Relaxed surfaces of Al3O3N (R-3m)

Miller indices refer to the conventional cell with roughly a = 5.7 Å, c = 14.1 Å. A slab's termination, or an adsorbate's site, needn't be the most stable one. Unless it was free, the lattice is the bulk crystal's, which may come from another functional.

A (01-12) slab (36 Al, 12 N and 36 O atoms), relaxed in r2SCAN with the first 30 atoms held:
84
Lattice="7.9814 0 0 0.0756 7.9811 0 0 0 25.8911" pbc="T T F"
Al 5.143 1.142 10.95
Al 1.191 5.132 10.95
O 0.123 0.122 11.813
N 2.008 1.989 11.79
O 4.152 4.113 11.813
N 6.036 5.98 11.79
Al 2.09 0.094 11.888
Al 0.113 2.089 11.888
Al 6.118 4.084 11.888
Al 4.142 6.079 11.888
O 4.056 0.065 11.964
N 6.2 2.189 11.987
O 0.103 4.055 11.964
N 2.247 6.179 11.987
Al 3.065 3.036 12.827
Al 7.093 7.026 12.827
O 2.184 0.083 13.854
Al 4.104 0.112 13.884
O 6.025 0.142 13.913
O 4.152 2.032 13.913
Al 6.118 2.108 13.884
O 0.103 2.183 13.854
Al 0.151 4.103 13.884
O 2.072 4.132 13.913
O 6.212 4.073 13.854
O 0.199 6.023 13.913
Al 2.165 6.098 13.884
O 4.132 6.173 13.854
Al 1.191 1.179 14.941
Al 5.219 5.17 14.941
N 2.118 6.051 7.695
N 5.924 1.915 7.764
N 2.265 2.056 7.946
N 6.105 6.236 7.947
O 4.056 7.971 7.885
Al 2.078 0.04 8.02
Al 6.029 0.119 7.976
Al 4.129 2.037 7.976
Al 2.038 4.059 7.968
O 0.208 4.159 7.967
Al 0.126 5.99 7.968
Al 4.088 6.068 8.02
O 3.933 4.101 8.07
O 0.185 7.885 8.07
Al 7.028 3.008 8.684
O 6.145 0.042 9.946
Al 0.044 0.098 9.892
O 1.903 0.191 9.944
O 0.098 2.029 9.94
Al 2.054 2.086 9.864
O 4.053 2.154 9.946
O 2.162 4.013 9.933
Al 4.127 4.034 9.892
O 6.059 4.069 9.94
O 4.238 5.892 9.944
Al 6.134 6.024 9.864
O 0.081 6.115 9.933
Al 2.312 4.016 15.682
Al 0.085 6.264 15.682
N 6.053 2.043 15.845
O 0.138 0.087 15.938
O 4.135 0.143 15.873
N 2.245 2.224 15.947
O 4.117 4.128 15.938
N 6.273 6.215 15.947
Al 6.075 0.16 15.969
Al 4.171 2.082 15.969
N 2.006 5.941 16.079
O 0.252 4.203 16.206
Al 3.211 7.134 17.033
Al 7.008 2.989 17.08
Al 1.172 5.114 17.622
Al 2.163 2.082 17.792
O 3.998 2.323 17.85
Al 6.131 6.134 17.792
O 6.389 7.966 17.85
Al 0.139 0.195 17.851
Al 4.225 4.127 17.851
O 2.019 0.217 17.981
O 0.266 2.028 18.018
O 6.059 4.238 18.018
O 4.264 6.008 17.981
O 2.322 3.997 18.212
O 0.066 6.274 18.212

A (10-10) slab (42 Al, 14 N and 42 O atoms), relaxed in r2SCAN:
98
Lattice="5.6169 0 0 0 13.9545 0 0 0 25.3554" pbc="T T F"
O 3.751 12.279 6.842
O 0.78 11.513 7.06
N 5.565 0.746 7.369
Al 5.258 12.84 7.458
Al 2.476 11.643 7.779
N 0.075 7.954 7.871
Al 0.14 9.804 7.895
O 2.765 0.906 7.979
Al 4.275 1.634 8.137
O 2.902 8.13 8.147
Al 1.243 1.602 8.165
O 1.409 3.377 8.413
O 4.156 3.395 8.405
Al 4.286 7.118 8.693
Al 1.488 7.171 8.689
O 4.267 10.33 8.776
O 1.606 10.259 8.868
Al 5.594 4.012 9.192
Al 2.784 4.183 9.303
N 2.832 5.956 9.37
O 5.608 5.762 9.495
Al 2.965 9.271 9.509
N 2.741 12.432 9.455
O 5.557 12.667 9.473
Al 2.781 0.194 9.666
O 1.296 1.12 10.066
O 4.263 1.128 10.062
Al 4.244 11.525 10.205
Al 1.401 11.48 10.309
O 1.495 8.058 10.421
O 4.195 8.059 10.424
Al 5.598 13.911 10.861
O 2.793 3.517 11.007
N 5.604 3.501 10.961
O 2.86 10.398 11.076
Al 2.817 7.012 11.188
Al 0.04 8.775 11.232
N 0.006 10.572 11.159
Al 5.61 5.319 11.274
Al 1.391 2.327 11.639
Al 4.202 2.326 11.631
O 4.276 12.813 11.738
O 1.321 12.815 11.757
O 1.507 5.845 12.041
O 4.096 5.845 12.045
O 5.61 1.212 12.365
N 2.801 1.328 12.446
Al 2.812 13.469 12.605
Al 2.798 4.652 12.678
Al 5.585 11.629 12.678
Al 2.812 9.788 12.751
N 2.801 7.975 12.909
O 5.61 8.091 12.99
O 1.507 3.458 13.314
O 4.096 3.458 13.311
O 1.321 10.443 13.598
O 4.276 10.444 13.617
Al 1.391 6.976 13.717
Al 4.202 6.977 13.724
Al 0.04 0.528 14.123
Al 5.61 3.984 14.081
Al 2.817 2.291 14.167
N 0.006 12.685 14.196
O 2.793 5.786 14.348
O 2.86 12.859 14.279
N 5.604 5.802 14.395
Al 5.598 9.347 14.494
O 1.495 1.245 14.934
O 4.195 1.244 14.931
Al 1.401 11.777 15.047
Al 4.244 11.732 15.15
O 1.296 8.183 15.289
O 4.263 8.175 15.294
Al 2.781 9.109 15.689
Al 2.965 0.032 15.847
O 5.608 3.541 15.86
O 5.557 10.59 15.883
N 2.741 10.826 15.9
N 2.832 3.347 15.985
Al 2.784 5.12 16.052
Al 5.594 5.291 16.163
O 1.606 12.999 16.488
O 4.267 12.928 16.58
Al 1.488 2.132 16.667
Al 4.286 2.185 16.662
O 1.409 5.926 16.943
O 4.156 5.908 16.95
O 2.902 1.173 17.209
Al 1.243 7.701 17.19
Al 4.275 7.669 17.218
O 2.765 8.397 17.377
N 0.075 1.349 17.484
Al 0.14 13.453 17.46
Al 2.476 11.614 17.577
Al 5.258 10.418 17.897
N 5.565 8.557 17.986
O 0.78 11.744 18.295
O 3.751 10.978 18.514

A (01-12) slab (18 Al, 6 N and 18 O atoms), relaxed in r2SCAN with the first 14 atoms held:
42
Lattice="5.6169 0 0 0 5.6704 0 0 0 24.8634" pbc="T T F"
Al 0 0.106 10.98
O 1.331 1.492 11.009
O 4.286 1.492 11.009
Al 0 2.942 10.98
O 1.331 4.391 10.95
O 4.286 4.391 10.95
Al 2.808 4.458 12.037
O 0 0.174 12.9
N 0 2.826 12.876
Al 1.404 1.551 12.975
Al 4.213 1.551 12.975
N 2.808 0.275 13.074
O 2.808 2.927 13.05
Al 0 4.314 13.913
O 1.552 1.491 6.943
O 4.065 1.491 6.943
O 1.64 4.293 7.048
O 3.977 4.293 7.048
Al 2.808 0.119 7.141
Al 2.808 2.848 7.098
Al 0 1.568 7.875
Al 1.387 4.334 8.908
Al 4.23 4.334 8.908
O 0 0.042 9.042
O 2.808 2.967 9.001
N 2.808 5.622 8.995
N 0 3.022 9.055
Al 2.808 1.456 9.94
Al 2.808 0.163 14.948
Al 2.808 2.995 14.931
O 1.501 1.602 15.002
O 4.116 1.602 15.002
O 1.492 4.387 15.007
O 4.125 4.387 15.007
Al 0 1.661 16.095
O 0 0.073 16.9
O 2.808 3.104 16.86
Al 1.309 4.433 16.893
Al 4.308 4.433 16.893
N 2.808 5.629 17.032
N 0 3.134 17.176
Al 2.808 1.592 17.773

A (11-23) slab (30 Al, 10 N and 30 O atoms), relaxed in r2SCAN with the first 24 atoms held:
70
Lattice="5.6704 0 0 2.782 9.3226 0 0 0 25.4295" pbc="T T F"
Al 4.207 3.821 10.813
O 1.503 2.045 11.109
O 4.274 2.02 11.162
O 2.821 6.728 11.236
N 5.839 6.718 11.257
Al 7.115 8.03 11.768
O 2.956 0.008 12.301
N 5.608 0.019 12.28
O 1.503 4.717 12.375
O 4.274 4.692 12.428
Al 1.569 2.916 12.724
Al 4.333 1.245 12.971
Al 2.888 5.907 12.971
Al 5.724 5.907 12.971
Al 4.207 8.897 13.217
O 7.173 7.122 13.514
O 5.709 2.482 13.64
O 4.274 7.096 13.567
N 3.057 2.472 13.661
Al 4.333 3.783 14.173
O 2.956 5.085 14.706
N 5.608 5.095 14.684
O 1.492 0.445 14.832
O 4.391 0.47 14.779
Al 4.297 7.372 7.056
N 5.548 8.628 7.408
O 4.261 3.926 7.589
O 2.928 8.413 7.579
O 1.406 3.995 7.677
Al 1.431 0.306 8.211
Al 4.324 2.267 8.153
Al 2.833 4.981 8.226
Al 5.672 4.994 8.187
Al 7.015 8.111 8.32
O 4.273 6.26 8.634
O 7.065 6.287 8.629
N 5.865 1.622 8.769
O 2.805 1.67 8.84
Al 1.454 2.97 9.306
O 5.729 4.237 9.914
N 2.722 4.26 9.918
O 4.287 8.963 9.983
O 7.054 8.959 10.001
Al 4.346 7.159 10.336
Al 2.884 0.822 10.606
Al 5.723 0.821 10.588
Al 7.116 5.482 10.608
Al 7.245 8.009 15.121
Al 2.924 1.656 15.416
Al 5.775 1.658 15.38
Al 4.35 6.286 15.402
Al 1.419 4.704 15.713
O 4.358 2.851 15.894
O 1.431 2.88 16.028
N 3.078 7.527 15.98
O 5.711 7.585 15.988
Al 4.349 8.826 16.665
O 5.793 0.659 16.914
N 2.777 0.876 17.215
O 4.442 5.425 17.299
O 7.166 5.652 17.271
Al 4.279 3.583 17.634
Al 2.88 6.836 17.684
Al 5.832 6.831 17.72
Al 1.63 2.261 17.87
Al 4.4 0.485 18.016
O 4.367 7.737 18.243
N 5.442 2.233 18.432
O 2.767 3.425 18.432
O 7.192 7.974 18.355

A (11-20) slab (24 Al, 8 N and 24 O atoms), relaxed in r2SCAN:
56
Lattice="5.6704 0 0 0.1064 7.9807 0 0 0 25.3013" pbc="T T F"
O 4.582 4.181 7.025
O 4.539 7.678 7.162
Al 4.375 5.86 7.286
Al 4.226 2.934 8.223
Al 2.971 0.098 8.41
N 2.755 1.892 8.374
N 2.948 6.136 8.391
Al 5.551 0.089 8.539
O 5.646 1.863 8.464
O 5.721 6.078 8.529
Al 1.516 5.18 8.721
Al 1.397 2.019 9.645
O 1.36 0.014 9.688
O 4.33 7.896 9.843
O 1.481 3.933 9.925
O 4.235 4.061 9.916
Al 4.281 5.978 9.936
N 0.178 2.076 11.217
Al 2.891 3.95 11.248
Al 5.694 3.962 11.247
O 2.912 5.909 11.236
Al 1.403 6.961 11.243
Al 4.335 1.083 11.262
O 2.823 2.072 11.252
N 5.612 5.879 11.264
Al 1.462 1.983 12.591
O 1.499 3.953 12.568
O 4.272 4.025 12.586
O 1.384 0.035 12.716
Al 4.351 5.974 12.71
O 4.387 7.943 12.733
N 2.724 1.889 14.038
Al 1.553 5.074 14.039
O 5.711 6.062 14.049
O 5.694 1.918 14.065
Al 4.185 2.971 14.058
N 3.067 6.067 14.085
Al 0.109 7.94 14.053
Al 2.912 7.952 14.054
O 1.347 0.07 15.385
Al 1.392 1.988 15.366
O 4.369 7.924 15.376
O 1.442 3.905 15.459
O 4.248 4.004 15.613
Al 4.285 6.009 15.657
Al 4.298 1.19 16.58
O 2.833 2.087 16.773
Al 2.769 4.08 16.762
O 2.864 5.854 16.837
N 0.06 2.146 16.911
Al 0.189 4.089 16.891
N 5.643 5.883 16.927
Al 1.444 6.924 17.079
Al 1.487 1.87 18.016
O 1.651 3.688 18.139
O 1.694 0.191 18.277

A (01-12) slab (36 Al, 12 N and 36 O atoms), relaxed in r2SCAN:
84
Lattice="5.6704 0 0 0 11.2339 0 0 0 25.9499" pbc="T T F"
O 1.508 1.56 6.934
O 1.51 4.041 6.93
O 4.322 1.589 7.063
Al 0.069 2.801 7.143
Al 2.933 2.801 7.088
O 4.324 4.012 7.057
Al 1.556 0.348 8.194
Al 1.562 5.263 8.181
N 5.575 8.43 8.785
Al 4.361 1.384 8.927
Al 4.366 4.231 8.92
O 2.949 2.806 9.016
N 5.668 2.804 9.017
N 3.088 5.665 9.013
N 3.082 11.187 9.032
O 0.046 0.008 9.072
O 0.051 5.607 9.055
Al 4.292 7.134 9.055
O 2.986 8.427 9.065
Al 4.289 9.72 9.064
Al 1.393 8.423 9.824
Al 1.457 2.81 10.05
O 4.38 4.319 10.936
O 1.514 1.29 11.027
O 4.375 1.298 10.953
O 1.519 4.329 11.016
Al 0.105 5.629 10.988
Al 2.947 5.645 10.979
O 1.479 6.944 10.994
O 4.394 6.939 10.963
O 1.474 9.908 11.006
O 4.389 9.911 10.978
Al 0.096 11.222 11.001
Al 2.947 11.206 11
Al 4.457 2.814 11.999
Al 4.451 8.419 12.044
O 0.17 -0.001 12.923
O 0.18 5.617 12.906
N 2.835 5.632 12.877
N 2.819 11.219 12.913
Al 1.551 1.404 12.975
N 0.282 2.823 13.037
O 2.932 2.809 13.027
Al 1.562 4.235 12.997
Al 1.551 7.021 12.975
O 2.921 8.425 13.044
Al 1.539 9.807 12.953
N 0.266 8.411 13.073
Al 4.321 5.623 13.905
Al 4.314 11.228 13.951
O 1.587 1.518 14.922
Al 0.154 2.836 14.95
Al 3.006 2.82 14.949
O 1.627 4.135 14.944
O 1.582 9.714 14.934
O 4.397 1.51 14.997
O 4.383 4.131 14.971
O 1.623 7.098 14.956
O 4.377 7.103 14.986
Al 0.155 8.397 14.971
Al 2.996 8.413 14.962
O 4.392 9.723 15.013
Al 1.644 11.233 15.9
Al 1.708 5.619 16.126
O 0.152 0.002 16.934
N 3.104 0.005 16.933
O 3.056 2.8 16.878
N 0.019 2.855 16.918
Al 4.482 4.322 16.886
O 0.115 5.615 16.884
Al 4.479 6.908 16.895
N 0.013 8.378 16.937
O 3.05 8.435 16.895
Al 4.41 1.425 17.023
Al 4.405 9.811 17.03
N 3.196 5.612 17.165
Al 1.545 2.461 17.756
Al 1.539 8.78 17.769
Al 3.032 0.008 18.807
Al 0.168 0.007 18.862
O 4.449 1.219 18.886
O 4.448 10.03 18.893
O 1.593 1.248 19.016
O 1.592 10.001 19.02
